Relaxed structures: Ir(111) on Sr-ended SrHfO3(010) (orthorhombic perovskite structure)

The metal film is strained to fit the substrate, and the learned potential PET-MAD placed it. DFT then relaxed the substrate's upper half and the film's two nearest planes, with the rest of the film rigid.

The substrate's slab alone (12 Hf, 36 O and 12 Sr atoms), relaxed in r2SCAN+rVV10:
60
Lattice="5.7537 5.781 0 -11.5074 5.781 0 0 0 26.6928" pbc="T T F"
O -4.426 4.439 5.5
O 1.328 4.439 5.5
O -9.958 7.33 5.503
O -4.205 7.33 5.503
O 1.549 7.33 5.503
O -4.426 10.22 5.5
Hf -5.697 2.867 5.801
Hf 0.056 2.867 5.801
Hf -8.687 5.758 5.801
Hf -2.933 5.758 5.801
Hf 2.821 5.758 5.801
Hf -5.697 8.648 5.801
O -1.362 1.367 6.042
O -7.269 4.258 6.043
O -1.515 4.258 6.043
O 4.238 4.258 6.043
O -7.115 7.149 6.042
O -1.362 7.149 6.042
Sr -2.845 2.738 7.725
O -5.348 2.977 7.725
O 0.405 2.977 7.725
Sr -5.786 5.629 7.725
Sr -0.032 5.629 7.725
O -9.036 5.868 7.725
O -3.282 5.868 7.725
O 2.471 5.868 7.725
Sr -8.598 8.519 7.725
Sr -2.845 8.519 7.725
O -5.348 8.758 7.725
Sr -5.786 11.41 7.725
O -1.185 1.203 9.551
O -7.442 4.093 9.552
O -1.688 4.093 9.552
O 4.065 4.093 9.552
O -6.939 6.984 9.551
O -1.185 6.984 9.551
Hf -5.736 2.92 9.819
Hf 0.018 2.92 9.819
Hf -8.646 5.809 9.819
Hf -2.892 5.809 9.819
Hf 2.861 5.809 9.819
Hf -5.736 8.701 9.819
O 1.714 1.733 10.037
O -4.587 4.623 10.038
O 1.167 4.623 10.038
O -4.04 7.514 10.037
O 1.714 7.514 10.037
O -4.587 10.404 10.038
Sr -0.117 0.222 11.659
Sr -2.758 3.112 11.659
Sr 2.996 3.112 11.659
Sr -5.871 6.003 11.659
Sr -0.117 6.003 11.659
Sr -2.758 8.893 11.659
O -0.337 2.755 11.81
O -8.288 5.645 11.81
O -2.534 5.645 11.81
O 3.22 5.645 11.81
O -6.091 8.536 11.81
O -0.337 8.536 11.81

The strained film alone (60 Ir atoms), relaxed in r2SCAN+rVV10:
60
Lattice="5.7537 5.781 0 -11.5074 5.781 0 0 0 26.6928" pbc="T T F"
Ir 0.724 2.225 14.187
Ir -1.961 2.996 14.187
Ir -4.646 3.767 14.187
Ir 2.642 4.152 14.187
Ir -7.331 4.537 14.187
Ir -0.043 4.923 14.187
Ir -10.016 5.308 14.187
Ir -2.728 5.694 14.187
Ir 4.56 6.079 14.187
Ir -5.413 6.465 14.187
Ir 1.875 6.85 14.187
Ir -8.098 7.235 14.187
Ir -0.81 7.621 14.187
Ir -3.495 8.392 14.187
Ir -6.18 9.162 14.187
Ir -0.824 1.855 16.332
Ir -3.509 2.626 16.332
Ir -6.194 3.396 16.332
Ir 1.094 3.782 16.332
Ir -1.591 4.553 16.332
Ir -4.276 5.323 16.332
Ir 3.012 5.709 16.332
Ir -6.962 6.094 16.332
Ir 0.327 6.48 16.332
Ir -9.647 6.865 16.332
Ir -2.358 7.25 16.332
Ir -5.044 8.021 16.332
Ir -7.729 8.792 16.332
Ir -3.126 9.948 16.332
Ir -5.811 10.719 16.332
Ir 0.313 0.708 18.49
Ir -2.372 1.478 18.49
Ir 2.231 2.635 18.49
Ir -0.455 3.405 18.49
Ir -3.14 4.176 18.49
Ir 4.148 4.562 18.49
Ir -5.825 4.947 18.49
Ir 1.463 5.332 18.49
Ir -8.51 5.718 18.49
Ir -1.222 6.103 18.49
Ir -3.907 6.874 18.49
Ir -6.592 7.645 18.49
Ir 0.696 8.03 18.49
Ir -1.989 8.801 18.49
Ir -4.674 9.572 18.49
Ir 0.696 2.249 20.704
Ir -1.989 3.02 20.704
Ir -4.674 3.791 20.704
Ir 2.614 4.176 20.704
Ir -7.359 4.562 20.704
Ir -0.071 4.947 20.704
Ir -10.044 5.332 20.704
Ir -2.756 5.718 20.704
Ir 4.532 6.103 20.704
Ir -5.441 6.489 20.704
Ir 1.847 6.874 20.704
Ir -8.126 7.26 20.704
Ir -0.838 7.645 20.704
Ir -3.523 8.416 20.704
Ir -6.208 9.187 20.704
